Relaxed point defects in SiC2N4 (Pn-3m)

Each is one defect in a periodic cell, named by the atoms that it adds and removes. Nearby atoms may have rearranged, and its site needn't be the most stable one. Unless it was free, the lattice is the bulk crystal's, which may come from another functional.

One N vacancy (C16N31Si8, atomic moments summing to 0.5 μB), loosely relaxed in HSE06:
55
Lattice="6.6413 -6.6413 -6.6413 6.6413 6.6413 -6.6413 6.6413 -6.6413 6.6413" pbc="T T T"
N 12.549 -2.691 -9.244
N 10.582 -0.727 -9.23
Si 11.555 -1.728 -8.258
N 10.551 -2.738 -7.319
N 12.522 -0.757 -7.243
C 9.783 -3.511 -6.79
C 13.276 -0.008 -6.662
C 9.994 3.254 -6.661
C 16.533 -3.297 -6.645
C 6.82 -6.138 -6.461
N 9.014 -4.287 -6.264
N 13.833 -5.904 -5.891
N 15.834 -3.975 -5.926
N 7.38 0.566 -5.898
N 9.307 2.565 -5.943
Si 8.023 -5.261 -5.268
Si 14.853 -4.937 -4.925
Si 8.349 1.585 -4.933
N 7.027 -4.29 -4.276
N 9.054 -6.167 -4.234
N 15.821 -5.946 -3.955
N 7.339 2.565 -3.976
N 13.915 -3.925 -3.921
N 9.361 0.661 -3.917
C 9.798 -6.761 -3.484
C 6.499 -3.517 -3.505
C 16.522 -6.657 -3.271
C 6.623 3.257 -3.289
C 13.396 -3.147 -3.153
C 10.125 0.115 -3.152
N 12.558 -9.265 -2.686
N 10.545 -7.35 -2.732
N 5.967 -2.746 -2.737
N 4.049 -0.733 -2.702
N 12.88 -2.365 -2.382
N 10.891 -0.432 -2.386
Si 11.557 -8.281 -1.722
Si 5.027 -1.735 -1.735
Si 11.893 -1.395 -1.393
N 6.035 -0.764 -0.76
N 10.589 -9.261 -0.721
N 12.529 -7.272 -0.744
N 4.04 -2.699 -0.739
N 10.901 -2.36 -0.401
N 12.949 -0.484 -0.328
C 13.275 -6.674 -0.001
C 6.613 -0.014 -0.005
C 10.131 -3.14 0.118
N 7.39 -5.9 0.56
N 9.364 -3.917 0.641
Si 8.359 -4.933 1.576
N 9.325 -5.942 2.547
N 7.358 -3.976 2.559
C 10.008 -6.658 3.243
C 6.636 -3.3 3.258

One N vacancy (C16N31Si8, charge -1), loosely relaxed in HSE06:
55
Lattice="6.6413 -6.6413 -6.6413 6.6413 6.6413 -6.6413 6.6413 -6.6413 6.6413" pbc="T T T"
N 12.672 -2.518 -9.43
N 10.707 -0.608 -9.37
Si 11.728 -1.553 -8.422
N 12.774 -0.501 -7.605
N 10.858 -2.484 -7.379
C 9.998 3.278 -6.664
C 16.56 -3.293 -6.623
C 10.315 -3.022 -6.425
N 13.877 -5.913 -5.97
N 15.779 -3.949 -5.98
N 7.33 0.635 -5.994
N 9.314 2.514 -6.031
C 18.934 -7.38 -5.856
N 9.785 -3.553 -5.497
Si 14.87 -4.965 -5.012
Si 8.54 -4.787 -5.031
Si 8.305 1.613 -5.049
N 15.842 -5.929 -4.056
N 9.25 0.62 -4.066
N 7.368 2.6 -4.081
N 13.891 -4.018 -4.015
N 9.567 -5.639 -3.822
N 7.684 -3.741 -3.843
C 16.607 -6.587 -3.396
C 9.964 -0.022 -3.351
C 6.701 3.369 -3.435
C 10.068 -6.583 -3.305
C 13.277 -3.294 -3.288
C 6.755 -3.223 -3.318
C 3.343 0.044 -3.258
C 13.344 -9.979 -3.227
N 10.569 -7.582 -2.787
N 5.774 -2.7 -2.79
N 10.703 -0.636 -2.62
N 12.673 -9.332 -2.473
N 12.696 -2.544 -2.538
N 3.998 -0.618 -2.502
Si 11.569 -8.315 -1.696
Si 11.415 -1.849 -1.729
Si 5.01 -1.715 -1.71
N 10.304 -2.988 -1.21
N 12.448 -7.197 -0.783
N 6.1 -0.824 -0.772
N 4.045 -2.61 -0.652
N 10.691 -9.274 -0.617
C 9.734 -3.547 -0.3
N 12.062 -1.103 -0.309
C 6.685 -6.596 -0.05
C 13.214 -6.612 -0.066
C 6.659 -0.045 -0.049
N 9.157 -4.113 0.582
N 7.236 -6.05 0.875
Si 8.273 -5.023 1.7
N 9.336 -5.919 2.627
N 7.393 -3.98 2.664
